Relaxed structures from a DFT study of an adlayer of CO on Pt(111)

They can include metastable forms and reference structures, such as a clean host or a free molecule. Learned potentials proposed many of the starting structures, and made any amorphous part.

A slab (C15O15Pt76), relaxed in rev-vdW-DF2 with the first 38 atoms held:
106
Lattice="12.1874 0 0 -6.0937 10.5546 0 0 0 25" pbc="T T F"
Pt 0 0 6
Pt 4.811 0.555 6
Pt 9.622 1.111 6
Pt 2.245 1.667 6
Pt 7.056 2.222 6
Pt -0.321 2.777 6
Pt 4.49 3.333 6
Pt 9.301 3.889 6
Pt 1.924 4.444 6
Pt 6.735 5 6
Pt -0.641 5.555 6
Pt 4.169 6.111 6
Pt -3.207 6.666 6
Pt 1.604 7.222 6
Pt 6.414 7.777 6
Pt -0.962 8.333 6
Pt 3.849 8.888 6
Pt -3.528 9.444 6
Pt 1.283 9.999 6
Pt 3.207 0.37 8.283
Pt 8.018 0.926 8.283
Pt 0.641 1.481 8.283
Pt 5.452 2.037 8.283
Pt 10.263 2.592 8.283
Pt 2.886 3.148 8.283
Pt 7.697 3.703 8.283
Pt 0.321 4.259 8.283
Pt 5.132 4.814 8.283
Pt -2.245 5.37 8.283
Pt 2.566 5.925 8.283
Pt 7.377 6.481 8.283
Pt 0 7.036 8.283
Pt 4.811 7.592 8.283
Pt -2.566 8.147 8.283
Pt 2.245 8.703 8.283
Pt -5.132 9.258 8.283
Pt -0.321 9.814 8.283
Pt 4.49 10.369 8.283
Pt 6.389 0.735 10.525
Pt 11.219 1.294 10.506
Pt 8.671 2.42 10.541
Pt 6.098 3.506 10.505
Pt 2.905 10.168 10.528
Pt 1.622 0.172 10.578
Pt 3.827 1.832 10.603
Pt 1.307 2.978 10.57
Pt -1.28 4.104 10.589
Pt 3.52 4.652 10.582
Pt 8.374 5.196 10.587
Pt 0.964 5.75 10.63
Pt 5.777 6.31 10.578
Pt 3.214 7.408 10.646
Pt -4.155 7.958 10.606
Pt 0.641 8.5 10.598
Pt 5.46 9.049 10.583
Pt -1.919 9.622 10.637
Pt -1.593 6.865 10.651
Pt 12.165 0.027 12.832
Pt -0.326 2.738 12.821
Pt 6.73 4.961 12.818
Pt 1.292 10.021 12.813
Pt 9.624 1.108 12.906
Pt 7.061 2.216 12.879
Pt 4.536 3.328 12.851
Pt 4.827 0.562 12.972
Pt 2.264 1.671 12.961
Pt 9.294 3.844 12.964
Pt 1.942 4.405 12.967
Pt -0.633 5.5 12.989
Pt 4.184 6.089 12.971
Pt -3.235 6.626 12.982
Pt 1.607 7.238 12.99
Pt 6.399 7.78 12.96
Pt -0.955 8.332 12.992
Pt 3.841 8.906 12.965
Pt -3.554 9.445 12.967
C 7.936 0.822 14.246
C 11.332 1.327 14.239
C 6.088 3.592 14.237
C 4.945 0.785 14.815
C 2.091 1.649 14.807
C 9.196 3.565 14.805
C 2.017 4.371 14.816
C -0.659 5.341 14.832
C 4.356 5.956 14.813
C -3.382 6.461 14.819
C 1.689 7.315 14.836
C 6.347 7.906 14.806
C -0.885 8.393 14.837
C 3.836 9.21 14.801
C -3.549 9.467 14.818
O 7.909 0.805 15.433
O 11.343 1.344 15.429
O 6.106 3.6 15.426
O 9.134 3.384 15.934
O 3.827 9.388 15.935
O 4.989 0.923 15.954
O 1.996 1.629 15.952
O 2.058 4.381 15.966
O -0.683 5.255 15.98
O 4.45 5.896 15.957
O -3.465 6.358 15.963
O 1.764 7.342 15.985
O 6.313 7.996 15.953
O -0.86 8.421 15.989
O -3.509 9.465 15.968

A slab (C15O15Pt76), relaxed in rev-vdW-DF2 with the first 38 atoms held:
106
Lattice="12.1874 0 0 -6.0937 10.5546 0 0 0 25" pbc="T T F"
Pt 0 0 6
Pt 4.811 0.555 6
Pt 9.622 1.111 6
Pt 2.245 1.667 6
Pt 7.056 2.222 6
Pt -0.321 2.777 6
Pt 4.49 3.333 6
Pt 9.301 3.889 6
Pt 1.924 4.444 6
Pt 6.735 5 6
Pt -0.641 5.555 6
Pt 4.169 6.111 6
Pt -3.207 6.666 6
Pt 1.604 7.222 6
Pt 6.414 7.777 6
Pt -0.962 8.333 6
Pt 3.849 8.888 6
Pt -3.528 9.444 6
Pt 1.283 9.999 6
Pt 3.207 0.37 8.283
Pt 8.018 0.926 8.283
Pt 0.641 1.481 8.283
Pt 5.452 2.037 8.283
Pt 10.263 2.592 8.283
Pt 2.886 3.148 8.283
Pt 7.697 3.703 8.283
Pt 0.321 4.259 8.283
Pt 5.132 4.814 8.283
Pt -2.245 5.37 8.283
Pt 2.566 5.925 8.283
Pt 7.377 6.481 8.283
Pt 0 7.036 8.283
Pt 4.811 7.592 8.283
Pt -2.566 8.147 8.283
Pt 2.245 8.703 8.283
Pt -5.132 9.258 8.283
Pt -0.321 9.814 8.283
Pt 4.49 10.369 8.283
Pt 6.423 0.698 10.507
Pt 11.214 1.285 10.502
Pt 3.841 1.846 10.512
Pt 8.642 2.412 10.5
Pt 6.095 3.562 10.507
Pt 1.625 0.184 10.583
Pt 1.307 2.972 10.578
Pt -1.26 4.079 10.564
Pt 3.518 4.662 10.593
Pt 8.359 5.215 10.6
Pt 0.972 5.753 10.639
Pt 5.791 6.303 10.64
Pt -1.577 6.845 10.644
Pt -4.156 7.962 10.622
Pt 0.66 8.504 10.639
Pt 5.474 9.059 10.6
Pt -1.924 9.592 10.599
Pt 2.898 10.155 10.593
Pt 3.231 7.412 10.666
Pt 4.811 0.556 12.829
Pt 6.998 2.212 12.771
Pt 4.485 3.322 12.817
Pt 12.132 0.032 12.875
Pt 9.539 1.145 12.858
Pt 2.277 1.657 12.93
Pt -0.357 2.712 12.86
Pt 9.239 3.828 12.867
Pt 1.887 4.392 12.975
Pt 6.704 4.972 12.97
Pt -0.706 5.47 12.994
Pt 4.132 6.082 12.996
Pt -3.249 6.623 12.983
Pt 1.557 7.2 13.005
Pt 6.367 7.806 12.983
Pt -1 8.329 12.992
Pt 3.818 8.934 13.002
Pt -3.558 9.463 12.97
Pt 1.25 10.013 12.97
C 5.427 2.04 14.171
C -0.251 1.358 14.367
C 9.191 2.48 14.361
C 2.58 1.706 14.769
C 1.818 4.327 14.824
C 6.857 4.629 14.793
C -0.886 5.046 14.793
C 4.209 5.85 14.831
C -3.228 6.585 14.834
C 1.62 7.273 14.848
C 6.321 7.779 14.831
C -0.991 8.485 14.834
C 3.938 9.302 14.816
C -3.664 9.535 14.817
C 1.256 10.366 14.797
O 5.465 2.056 15.363
O -0.263 1.376 15.545
O 9.12 2.451 15.534
O 7.359 0.003 15.929
O 2.758 1.736 15.902
O 6.956 4.449 15.922
O -1.014 4.787 15.907
O 4 9.529 15.942
O 1.755 4.315 15.973
O 4.25 5.707 15.973
O -3.223 6.577 15.985
O 1.671 7.331 15.999
O 6.277 7.735 15.981
O -0.986 8.573 15.983
O -3.745 9.56 15.965

A slab (C15O15Pt76), relaxed in rev-vdW-DF2 with the first 38 atoms held:
106
Lattice="12.1874 0 0 -6.0937 10.5546 0 0 0 25" pbc="T T F"
Pt 0 0 6
Pt 4.811 0.555 6
Pt 9.622 1.111 6
Pt 2.245 1.667 6
Pt 7.056 2.222 6
Pt -0.321 2.777 6
Pt 4.49 3.333 6
Pt 9.301 3.889 6
Pt 1.924 4.444 6
Pt 6.735 5 6
Pt -0.641 5.555 6
Pt 4.169 6.111 6
Pt -3.207 6.666 6
Pt 1.604 7.222 6
Pt 6.414 7.777 6
Pt -0.962 8.333 6
Pt 3.849 8.888 6
Pt -3.528 9.444 6
Pt 1.283 9.999 6
Pt 3.207 0.37 8.283
Pt 8.018 0.926 8.283
Pt 0.641 1.481 8.283
Pt 5.452 2.037 8.283
Pt 10.263 2.592 8.283
Pt 2.886 3.148 8.283
Pt 7.697 3.703 8.283
Pt 0.321 4.259 8.283
Pt 5.132 4.814 8.283
Pt -2.245 5.37 8.283
Pt 2.566 5.925 8.283
Pt 7.377 6.481 8.283
Pt 0 7.036 8.283
Pt 4.811 7.592 8.283
Pt -2.566 8.147 8.283
Pt 2.245 8.703 8.283
Pt -5.132 9.258 8.283
Pt -0.321 9.814 8.283
Pt 4.49 10.369 8.283
Pt 6.388 0.735 10.525
Pt 11.217 1.295 10.506
Pt 8.67 2.42 10.541
Pt 6.097 3.507 10.505
Pt 2.904 10.168 10.528
Pt 1.621 0.172 10.577
Pt 3.827 1.833 10.603
Pt 1.306 2.978 10.569
Pt -1.281 4.104 10.589
Pt 3.518 4.652 10.582
Pt 8.373 5.196 10.587
Pt 0.963 5.751 10.63
Pt 5.775 6.31 10.578
Pt 3.212 7.408 10.647
Pt -4.157 7.957 10.607
Pt 0.639 8.5 10.598
Pt 5.458 9.048 10.584
Pt -1.92 9.622 10.638
Pt -1.594 6.865 10.651
Pt 12.163 0.028 12.829
Pt -0.329 2.739 12.821
Pt 6.726 4.962 12.819
Pt 1.289 10.022 12.812
Pt 9.621 1.109 12.906
Pt 7.058 2.217 12.878
Pt 4.532 3.329 12.851
Pt 4.824 0.564 12.973
Pt 2.262 1.673 12.961
Pt 9.291 3.845 12.965
Pt 1.938 4.408 12.967
Pt -0.637 5.502 12.989
Pt 4.18 6.09 12.972
Pt -3.238 6.627 12.982
Pt 1.604 7.24 12.99
Pt 6.396 7.781 12.961
Pt -0.958 8.335 12.993
Pt 3.839 8.908 12.966
Pt -3.557 9.446 12.967
C 7.938 0.822 14.244
C 11.331 1.325 14.239
C 6.089 3.588 14.236
C 4.943 0.781 14.816
C 2.092 1.645 14.807
C 9.196 3.563 14.805
C 2.004 4.365 14.816
C -0.665 5.344 14.832
C 4.345 5.945 14.814
C -3.388 6.458 14.819
C 1.684 7.314 14.836
C 6.339 7.894 14.808
C -0.891 8.392 14.839
C 3.833 9.207 14.803
C -3.559 9.461 14.818
O 7.909 0.805 15.432
O 11.342 1.341 15.429
O 6.107 3.596 15.426
O 9.135 3.379 15.935
O 3.823 9.382 15.937
O 4.987 0.915 15.955
O 1.999 1.619 15.952
O 2.039 4.37 15.966
O -0.691 5.26 15.98
O 4.434 5.877 15.957
O -3.471 6.352 15.963
O 1.757 7.337 15.986
O 6.302 7.976 15.955
O -0.869 8.418 15.99
O -3.523 9.453 15.969

A slab (C15O15Pt76), relaxed in rev-vdW-DF2 with the first 38 atoms held:
106
Lattice="12.1874 0 0 -6.0937 10.5546 0 0 0 25" pbc="T T F"
Pt 0 0 6
Pt 4.811 0.555 6
Pt 9.622 1.111 6
Pt 2.245 1.667 6
Pt 7.056 2.222 6
Pt -0.321 2.777 6
Pt 4.49 3.333 6
Pt 9.301 3.889 6
Pt 1.924 4.444 6
Pt 6.735 5 6
Pt -0.641 5.555 6
Pt 4.169 6.111 6
Pt -3.207 6.666 6
Pt 1.604 7.222 6
Pt 6.414 7.777 6
Pt -0.962 8.333 6
Pt 3.849 8.888 6
Pt -3.528 9.444 6
Pt 1.283 9.999 6
Pt 3.207 0.37 8.283
Pt 8.018 0.926 8.283
Pt 0.641 1.481 8.283
Pt 5.452 2.037 8.283
Pt 10.263 2.592 8.283
Pt 2.886 3.148 8.283
Pt 7.697 3.703 8.283
Pt 0.321 4.259 8.283
Pt 5.132 4.814 8.283
Pt -2.245 5.37 8.283
Pt 2.566 5.925 8.283
Pt 7.377 6.481 8.283
Pt 0 7.036 8.283
Pt 4.811 7.592 8.283
Pt -2.566 8.147 8.283
Pt 2.245 8.703 8.283
Pt -5.132 9.258 8.283
Pt -0.321 9.814 8.283
Pt 4.49 10.369 8.283
Pt 6.388 0.735 10.525
Pt 11.218 1.294 10.506
Pt 8.671 2.42 10.541
Pt 6.098 3.507 10.505
Pt 2.904 10.168 10.528
Pt 1.621 0.172 10.577
Pt 3.826 1.832 10.603
Pt 1.306 2.978 10.569
Pt -1.28 4.104 10.589
Pt 3.52 4.652 10.583
Pt 8.374 5.197 10.587
Pt 0.964 5.75 10.63
Pt 5.777 6.31 10.578
Pt 3.213 7.407 10.646
Pt -4.155 7.958 10.607
Pt 0.64 8.499 10.598
Pt 5.458 9.048 10.583
Pt -1.919 9.622 10.637
Pt -1.593 6.865 10.652
Pt 12.163 0.026 12.83
Pt -0.328 2.737 12.821
Pt 6.73 4.961 12.82
Pt 1.29 10.021 12.813
Pt 9.621 1.108 12.905
Pt 7.06 2.216 12.876
Pt 4.535 3.327 12.851
Pt 4.825 0.562 12.973
Pt 2.262 1.669 12.96
Pt 9.294 3.844 12.965
Pt 1.942 4.404 12.967
Pt -0.633 5.499 12.99
Pt 4.184 6.088 12.972
Pt -3.235 6.626 12.982
Pt 1.608 7.237 12.99
Pt 6.398 7.78 12.961
Pt -0.954 8.332 12.994
Pt 3.84 8.906 12.966
Pt -3.554 9.443 12.967
C 7.936 0.822 14.245
C 11.325 1.322 14.238
C 6.093 3.586 14.236
C 4.94 0.787 14.815
C 2.08 1.634 14.806
C 9.198 3.564 14.806
C 2.023 4.355 14.816
C -0.654 5.337 14.832
C 4.36 5.947 14.813
C -3.381 6.458 14.82
C 1.693 7.299 14.836
C 6.345 7.907 14.807
C -0.874 8.394 14.838
C 3.828 9.204 14.803
C -3.542 9.455 14.818
O 7.907 0.807 15.432
O 11.333 1.338 15.428
O 6.111 3.594 15.426
O 1.979 1.602 15.95
O 9.137 3.381 15.935
O 3.815 9.377 15.937
O 4.981 0.925 15.954
O 2.069 4.353 15.965
O -0.674 5.247 15.981
O 4.459 5.879 15.957
O -3.461 6.353 15.964
O 1.771 7.312 15.985
O 6.311 7.996 15.954
O -0.839 8.423 15.99
O -3.496 9.444 15.968

A slab (C17O17Pt76), relaxed in rev-vdW-DF2 with the first 38 atoms held:
110
Lattice="12.1874 0 0 -6.0937 10.5546 0 0 0 25" pbc="T T F"
Pt 0 0 6
Pt 4.811 0.555 6
Pt 9.622 1.111 6
Pt 2.245 1.667 6
Pt 7.056 2.222 6
Pt -0.321 2.777 6
Pt 4.49 3.333 6
Pt 9.301 3.889 6
Pt 1.924 4.444 6
Pt 6.735 5 6
Pt -0.641 5.555 6
Pt 4.169 6.111 6
Pt -3.207 6.666 6
Pt 1.604 7.222 6
Pt 6.414 7.777 6
Pt -0.962 8.333 6
Pt 3.849 8.888 6
Pt -3.528 9.444 6
Pt 1.283 9.999 6
Pt 3.207 0.37 8.283
Pt 8.018 0.926 8.283
Pt 0.641 1.481 8.283
Pt 5.452 2.037 8.283
Pt 10.263 2.592 8.283
Pt 2.886 3.148 8.283
Pt 7.697 3.703 8.283
Pt 0.321 4.259 8.283
Pt 5.132 4.814 8.283
Pt -2.245 5.37 8.283
Pt 2.566 5.925 8.283
Pt 7.377 6.481 8.283
Pt 0 7.036 8.283
Pt 4.811 7.592 8.283
Pt -2.566 8.147 8.283
Pt 2.245 8.703 8.283
Pt -5.132 9.258 8.283
Pt -0.321 9.814 8.283
Pt 4.49 10.369 8.283
Pt 6.115 3.497 10.503
Pt 3.502 4.628 10.504
Pt 5.788 6.325 10.506
Pt 1.606 0.191 10.602
Pt 6.425 0.735 10.601
Pt 11.231 1.299 10.599
Pt 3.844 1.835 10.577
Pt 8.671 2.402 10.601
Pt 1.278 2.967 10.605
Pt -1.278 4.072 10.601
Pt 8.365 5.19 10.576
Pt 0.955 5.745 10.604
Pt -1.598 6.857 10.602
Pt 3.198 7.428 10.577
Pt -4.16 7.973 10.605
Pt 0.642 8.521 10.604
Pt 5.463 9.084 10.605
Pt -1.92 9.63 10.604
Pt 2.895 10.188 10.602
Pt 4.501 3.36 12.809
Pt 6.705 4.994 12.81
Pt 4.183 6.087 12.809
Pt 9.61 1.111 12.948
Pt 7.03 2.253 12.941
Pt -0.315 2.783 12.949
Pt 9.268 3.899 12.949
Pt 1.964 4.446 12.944
Pt -0.633 5.555 12.949
Pt 6.389 7.739 12.949
Pt -0.974 8.334 12.947
Pt 1.27 10.009 12.948
Pt 6.091 10.544 12.949
Pt 4.801 0.594 12.951
Pt 2.271 1.689 12.952
Pt -3.247 6.642 12.95
Pt 1.631 7.205 12.951
Pt 3.846 8.851 12.952
Pt -3.544 9.433 12.95
C 5.128 4.816 14.179
C 4.793 0.663 14.803
C 9.584 1.13 14.799
C 2.311 1.735 14.804
C 6.863 2.475 14.78
C -0.294 2.797 14.8
C 9.201 3.915 14.801
C 2.232 4.483 14.783
C -0.609 5.544 14.8
C -3.304 6.603 14.802
C 1.69 7.179 14.803
C 6.282 7.492 14.789
C -0.973 8.334 14.798
C 3.863 8.793 14.805
C -3.569 9.415 14.801
C 1.265 10.042 14.799
C 6.086 10.52 14.8
O 5.128 4.82 15.374
O 6.776 2.589 15.92
O 2.368 4.502 15.924
O 6.226 7.368 15.93
O 4.792 0.679 15.954
O 9.563 1.15 15.951
O 2.311 1.748 15.956
O -0.274 2.808 15.952
O 9.188 3.918 15.952
O -0.583 5.539 15.952
O -3.317 6.6 15.953
O 1.701 7.175 15.954
O -0.973 8.336 15.95
O 3.868 8.789 15.956
O -3.589 9.398 15.953
O 1.256 10.073 15.951
O 6.078 10.499 15.952

A slab (C17O17Pt76), relaxed in rev-vdW-DF2 with the first 38 atoms held:
110
Lattice="12.1874 0 0 -6.0937 10.5546 0 0 0 25" pbc="T T F"
Pt 0 0 6
Pt 4.811 0.555 6
Pt 9.622 1.111 6
Pt 2.245 1.667 6
Pt 7.056 2.222 6
Pt -0.321 2.777 6
Pt 4.49 3.333 6
Pt 9.301 3.889 6
Pt 1.924 4.444 6
Pt 6.735 5 6
Pt -0.641 5.555 6
Pt 4.169 6.111 6
Pt -3.207 6.666 6
Pt 1.604 7.222 6
Pt 6.414 7.777 6
Pt -0.962 8.333 6
Pt 3.849 8.888 6
Pt -3.528 9.444 6
Pt 1.283 9.999 6
Pt 3.207 0.37 8.283
Pt 8.018 0.926 8.283
Pt 0.641 1.481 8.283
Pt 5.452 2.037 8.283
Pt 10.263 2.592 8.283
Pt 2.886 3.148 8.283
Pt 7.697 3.703 8.283
Pt 0.321 4.259 8.283
Pt 5.132 4.814 8.283
Pt -2.245 5.37 8.283
Pt 2.566 5.925 8.283
Pt 7.377 6.481 8.283
Pt 0 7.036 8.283
Pt 4.811 7.592 8.283
Pt -2.566 8.147 8.283
Pt 2.245 8.703 8.283
Pt -5.132 9.258 8.283
Pt -0.321 9.814 8.283
Pt 4.49 10.369 8.283
Pt 3.531 4.635 10.469
Pt 1.606 0.187 10.617
Pt 6.423 0.742 10.592
Pt 11.225 1.297 10.604
Pt 3.849 1.826 10.557
Pt 8.673 2.408 10.603
Pt 1.268 2.944 10.559
Pt 6.13 3.519 10.558
Pt -1.284 4.08 10.593
Pt 8.349 5.19 10.615
Pt 0.939 5.767 10.557
Pt 5.807 6.312 10.559
Pt -1.611 6.86 10.607
Pt 3.199 7.441 10.559
Pt -4.16 7.975 10.608
Pt 0.641 8.528 10.618
Pt 5.46 9.082 10.594
Pt -1.919 9.625 10.608
Pt 2.892 10.197 10.604
Pt 4.469 3.369 12.796
Pt 1.956 4.459 12.797
Pt 4.152 6.089 12.804
Pt 4.794 0.605 12.945
Pt 9.619 1.12 12.95
Pt 7.023 2.251 12.943
Pt -0.287 2.807 12.944
Pt 6.693 5.003 12.949
Pt -0.61 5.557 12.944
Pt 6.376 7.758 12.947
Pt 3.839 8.858 12.945
Pt -0.003 0.01 12.953
Pt 2.256 1.712 12.95
Pt 9.297 3.902 12.951
Pt -3.216 6.669 12.957
Pt 1.618 7.201 12.95
Pt -0.966 8.349 12.958
Pt -3.546 9.458 12.959
Pt 1.274 10.006 12.951
C 3.525 4.637 14.176
C 0.021 0.041 14.803
C 4.779 0.665 14.796
C 9.615 1.12 14.801
C 2.359 1.958 14.79
C 6.952 2.276 14.795
C -0.238 2.851 14.795
C 9.253 3.908 14.802
C 6.423 4.971 14.788
C -0.555 5.538 14.796
C -3.253 6.658 14.807
C 1.781 6.979 14.788
C 6.33 7.716 14.799
C -0.94 8.322 14.808
C 3.849 8.79 14.797
C -3.537 9.492 14.809
C 1.286 9.967 14.802
O 3.523 4.632 15.37
O 4.773 0.671 15.948
O 2.413 2.095 15.93
O 6.936 2.284 15.946
O -0.234 2.862 15.946
O 6.274 4.959 15.928
O -0.551 5.542 15.947
O 1.871 6.861 15.928
O 3.848 8.782 15.948
O 0.04 0.065 15.956
O 9.611 1.125 15.953
O 9.22 3.921 15.954
O -3.276 6.654 15.96
O 6.327 7.715 15.95
O -0.922 8.31 15.96
O -3.532 9.519 15.962
O 1.291 9.941 15.954

A slab (C17O17Pt76), relaxed in rev-vdW-DF2 with the first 38 atoms held:
110
Lattice="12.1874 0 0 -6.0937 10.5546 0 0 0 25" pbc="T T F"
Pt 0 0 6
Pt 4.811 0.555 6
Pt 9.622 1.111 6
Pt 2.245 1.667 6
Pt 7.056 2.222 6
Pt -0.321 2.777 6
Pt 4.49 3.333 6
Pt 9.301 3.889 6
Pt 1.924 4.444 6
Pt 6.735 5 6
Pt -0.641 5.555 6
Pt 4.169 6.111 6
Pt -3.207 6.666 6
Pt 1.604 7.222 6
Pt 6.414 7.777 6
Pt -0.962 8.333 6
Pt 3.849 8.888 6
Pt -3.528 9.444 6
Pt 1.283 9.999 6
Pt 3.207 0.37 8.283
Pt 8.018 0.926 8.283
Pt 0.641 1.481 8.283
Pt 5.452 2.037 8.283
Pt 10.263 2.592 8.283
Pt 2.886 3.148 8.283
Pt 7.697 3.703 8.283
Pt 0.321 4.259 8.283
Pt 5.132 4.814 8.283
Pt -2.245 5.37 8.283
Pt 2.566 5.925 8.283
Pt 7.377 6.481 8.283
Pt 0 7.036 8.283
Pt 4.811 7.592 8.283
Pt -2.566 8.147 8.283
Pt 2.245 8.703 8.283
Pt -5.132 9.258 8.283
Pt -0.321 9.814 8.283
Pt 4.49 10.369 8.283
Pt 6.437 0.718 10.504
Pt 3.824 1.849 10.505
Pt 6.11 3.545 10.506
Pt 1.6 0.187 10.604
Pt 11.231 1.292 10.601
Pt 8.686 2.41 10.576
Pt 1.277 2.965 10.603
Pt -1.276 4.076 10.602
Pt 3.52 4.648 10.578
Pt 8.349 5.193 10.604
Pt 0.964 5.741 10.604
Pt 5.785 6.304 10.605
Pt -1.598 6.85 10.603
Pt 3.217 7.408 10.602
Pt -4.165 7.966 10.601
Pt 0.653 8.51 10.602
Pt 5.46 9.073 10.599
Pt -1.928 9.61 10.577
Pt 2.899 10.176 10.601
Pt 4.824 0.578 12.809
Pt 7.027 2.211 12.812
Pt 4.505 3.305 12.813
Pt 9.59 1.114 12.949
Pt 2.286 1.663 12.944
Pt -0.311 2.771 12.948
Pt 6.712 4.956 12.949
Pt -0.651 5.549 12.946
Pt -3.221 6.649 12.949
Pt 1.591 7.225 12.947
Pt 6.414 7.76 12.949
Pt 3.838 8.881 12.947
Pt 1.258 10.024 12.941
Pt -6.087 10.554 12.948
Pt 9.263 3.857 12.95
Pt 1.953 4.422 12.951
Pt 4.168 6.068 12.952
Pt -0.971 8.366 12.951
Pt -3.5 9.461 12.951
C 5.453 2.027 14.181
C 0.031 0.007 14.799
C 9.525 1.125 14.802
C 2.558 1.695 14.783
C -0.285 2.753 14.799
C 9.208 3.813 14.802
C 2.014 4.389 14.803
C 6.606 4.702 14.788
C -0.65 5.544 14.797
C 4.186 6.003 14.805
C -3.245 6.625 14.801
C 1.588 7.253 14.799
C 6.41 7.73 14.799
C -0.976 8.428 14.803
C 3.815 8.895 14.799
C -3.459 9.501 14.804
C 1.094 10.239 14.781
O 5.456 2.026 15.376
O 2.697 1.71 15.924
O 6.55 4.574 15.929
O -0.648 5.543 15.95
O 1.009 10.348 15.922
O 0.052 0.014 15.951
O 9.514 1.124 15.953
O -0.258 2.745 15.951
O 9.195 3.807 15.953
O 2.025 4.382 15.954
O 4.192 5.995 15.956
O -3.264 6.605 15.953
O 1.581 7.279 15.951
O 6.403 7.705 15.951
O -0.977 8.44 15.954
O 3.794 8.911 15.951
O -3.458 9.51 15.955

A slab (C17O17Pt76), relaxed in rev-vdW-DF2 with the first 38 atoms held:
110
Lattice="12.1874 0 0 -6.0937 10.5546 0 0 0 25" pbc="T T F"
Pt 0 0 6
Pt 4.811 0.555 6
Pt 9.622 1.111 6
Pt 2.245 1.667 6
Pt 7.056 2.222 6
Pt -0.321 2.777 6
Pt 4.49 3.333 6
Pt 9.301 3.889 6
Pt 1.924 4.444 6
Pt 6.735 5 6
Pt -0.641 5.555 6
Pt 4.169 6.111 6
Pt -3.207 6.666 6
Pt 1.604 7.222 6
Pt 6.414 7.777 6
Pt -0.962 8.333 6
Pt 3.849 8.888 6
Pt -3.528 9.444 6
Pt 1.283 9.999 6
Pt 3.207 0.37 8.283
Pt 8.018 0.926 8.283
Pt 0.641 1.481 8.283
Pt 5.452 2.037 8.283
Pt 10.263 2.592 8.283
Pt 2.886 3.148 8.283
Pt 7.697 3.703 8.283
Pt 0.321 4.259 8.283
Pt 5.132 4.814 8.283
Pt -2.245 5.37 8.283
Pt 2.566 5.925 8.283
Pt 7.377 6.481 8.283
Pt 0 7.036 8.283
Pt 4.811 7.592 8.283
Pt -2.566 8.147 8.283
Pt 2.245 8.703 8.283
Pt -5.132 9.258 8.283
Pt -0.321 9.814 8.283
Pt 4.49 10.369 8.283
Pt 3.49 4.631 10.537
Pt 5.77 6.267 10.523
Pt 3.199 7.368 10.549
Pt 5.465 9.095 10.513
Pt 1.608 0.192 10.614
Pt 6.428 0.738 10.604
Pt 11.23 1.296 10.607
Pt 3.855 1.833 10.567
Pt 8.674 2.397 10.612
Pt 1.276 2.96 10.594
Pt 6.133 3.517 10.561
Pt -1.284 4.071 10.599
Pt 8.355 5.188 10.59
Pt 0.942 5.745 10.613
Pt -1.601 6.855 10.597
Pt -4.153 7.971 10.582
Pt 0.646 8.514 10.602
Pt -1.914 9.63 10.606
Pt 2.887 10.179 10.591
Pt 4.436 3.307 12.773
Pt 6.368 7.733 12.813
Pt 3.858 8.782 12.825
Pt 4.789 0.558 12.95
Pt 9.276 3.862 12.942
Pt 1.844 4.396 12.945
Pt 6.747 5.014 12.928
Pt -3.232 6.698 12.942
Pt -0.95 8.341 12.946
Pt 9.583 1.025 12.966
Pt 2.207 1.642 12.957
Pt 7.005 2.227 12.95
Pt -0.383 2.709 12.951
Pt -0.679 5.556 12.951
Pt 4.165 5.997 13.001
Pt 1.643 7.167 12.968
Pt -3.582 9.428 12.959
Pt 1.305 9.95 12.952
Pt 6.044 10.478 12.958
C 4.858 7.623 14.24
C 4.344 4.406 14.386
C 4.785 0.651 14.798
C 9.569 1.022 14.818
C 2.264 1.728 14.807
C 6.895 2.382 14.794
C -0.38 2.695 14.803
C 9.253 3.902 14.794
C 1.795 4.462 14.806
C 6.73 5.294 14.776
C -0.679 5.601 14.801
C -3.244 6.768 14.795
C 1.924 7.242 14.805
C -0.913 8.37 14.797
C -3.628 9.444 14.811
C 1.344 9.971 14.804
C 5.945 10.306 14.805
O 4.886 7.662 15.431
O 4.355 4.31 15.559
O 4.787 0.682 15.949
O 6.83 2.495 15.938
O 9.229 3.932 15.946
O 6.704 5.462 15.911
O -3.216 6.813 15.945
O 2.088 7.277 15.942
O -0.888 8.397 15.948
O 9.55 1.053 15.969
O 2.273 1.768 15.957
O -0.389 2.671 15.955
O 1.746 4.5 15.954
O -0.68 5.633 15.953
O -3.64 9.483 15.962
O 1.34 9.993 15.955
O 5.893 10.235 15.951
